Relaxed surfaces of RbKTePdO5 (Pmmn)

Miller indices refer to the conventional cell with roughly a = 6.0 Å, b = 7.6 Å, c = 11.7 Å. A slab's termination, or an adsorbate's site, needn't be the most stable one. Unless it was free, the lattice is the bulk crystal's, which may come from another functional.

A (001) slab (4 K, 20 O, 4 Pd, 4 Rb and 4 Te atoms), relaxed in r2SCAN:
36
Lattice="5.9806 0 0 0 7.683 0 0 0 27.2984" pbc="T T F"
K 1.495 1.921 8.2
K 1.495 5.762 8.432
O 3.02 0.165 9.332
O 5.951 0.165 9.332
O 3.02 3.677 9.332
O 5.951 3.677 9.332
O 4.485 5.762 10.192
Te 4.485 3.845 10.585
Te 4.485 7.68 10.585
Pd 1.495 0.018 10.671
Pd 1.495 3.824 10.671
O 4.485 1.921 10.962
O 3.09 4.007 11.926
O 5.881 4.007 11.926
O 3.09 7.517 11.926
O 5.881 7.517 11.926
Rb 1.495 1.921 13.335
Rb 1.495 5.762 13.449
Rb 4.485 1.921 13.85
Rb 4.485 5.762 13.963
O 0.1 0.166 15.372
O 2.891 0.166 15.372
O 0.1 3.676 15.372
O 2.891 3.676 15.372
O 1.495 5.762 16.336
Pd 4.485 3.859 16.627
Pd 4.485 7.665 16.627
Te 1.495 0.003 16.714
Te 1.495 3.838 16.714
O 1.495 1.921 17.106
O 0.029 4.006 17.966
O 2.961 4.006 17.966
O 0.029 7.518 17.966
O 2.961 7.518 17.966
K 4.485 1.921 18.866
K 4.485 5.762 19.099

A (001) slab (8 K, 40 O, 8 Pd, 8 Rb and 8 Te atoms), relaxed in r2SCAN with the first 40 atoms held:
72
Lattice="5.9806 0 0 0 7.683 0 0 0 39.1203" pbc="T T F"
K 4.485 1.921 13.343
K 4.485 5.762 13.409
K 1.495 1.921 13.861
K 1.495 5.762 13.927
O 3.063 0.174 15.223
O 5.908 0.174 15.223
O 3.063 3.668 15.223
O 5.908 3.668 15.223
O 4.485 5.762 16.121
Pd 1.495 3.849 16.522
Te 4.485 3.843 16.523
Pd 1.495 7.675 16.522
Te 4.485 7.681 16.523
O 4.485 1.921 16.913
O 3.067 4.02 17.822
O 5.904 4.02 17.822
O 3.067 7.505 17.822
O 5.904 7.505 17.822
Rb 1.495 1.921 19.165
Rb 1.495 5.762 19.32
Rb 4.485 1.921 19.801
Rb 4.485 5.762 19.955
O 0.077 0.178 21.298
O 2.914 0.178 21.298
O 0.077 3.663 21.298
O 2.914 3.663 21.298
O 1.495 5.762 22.207
Te 1.495 0.002 22.597
Pd 4.485 0.008 22.598
Te 1.495 3.84 22.597
Pd 4.485 3.834 22.598
O 1.495 1.921 22.999
O 0.073 4.015 23.898
O 2.917 4.015 23.898
O 0.073 7.509 23.898
O 2.917 7.509 23.898
K 4.485 1.921 25.194
K 4.485 5.762 25.259
K 1.495 1.921 25.712
K 1.495 5.762 25.777
Rb 4.485 1.921 8.081
Rb 4.485 5.762 8.383
O 0.043 0.195 9.455
O 2.948 0.195 9.455
O 0.043 3.646 9.455
O 2.948 3.646 9.455
O 1.495 5.762 10.289
Te 1.495 0 10.714
Te 1.495 3.841 10.714
Pd 4.485 0.028 10.78
Pd 4.485 3.813 10.78
O 1.495 1.921 11.138
O 0.09 4.023 12.043
O 2.9 4.023 12.043
O 0.09 7.502 12.043
O 2.9 7.502 12.043
O 3.08 0.181 27.077
O 5.89 0.181 27.077
O 3.08 3.66 27.077
O 5.89 3.66 27.077
O 4.485 5.762 27.983
Pd 1.495 3.87 28.341
Pd 1.495 7.655 28.341
Te 4.485 0 28.406
Te 4.485 3.842 28.406
O 4.485 1.921 28.831
O 3.033 4.037 29.665
O 5.938 4.037 29.665
O 3.033 7.488 29.665
O 5.938 7.488 29.665
Rb 1.495 1.921 30.737
Rb 1.495 5.762 31.039
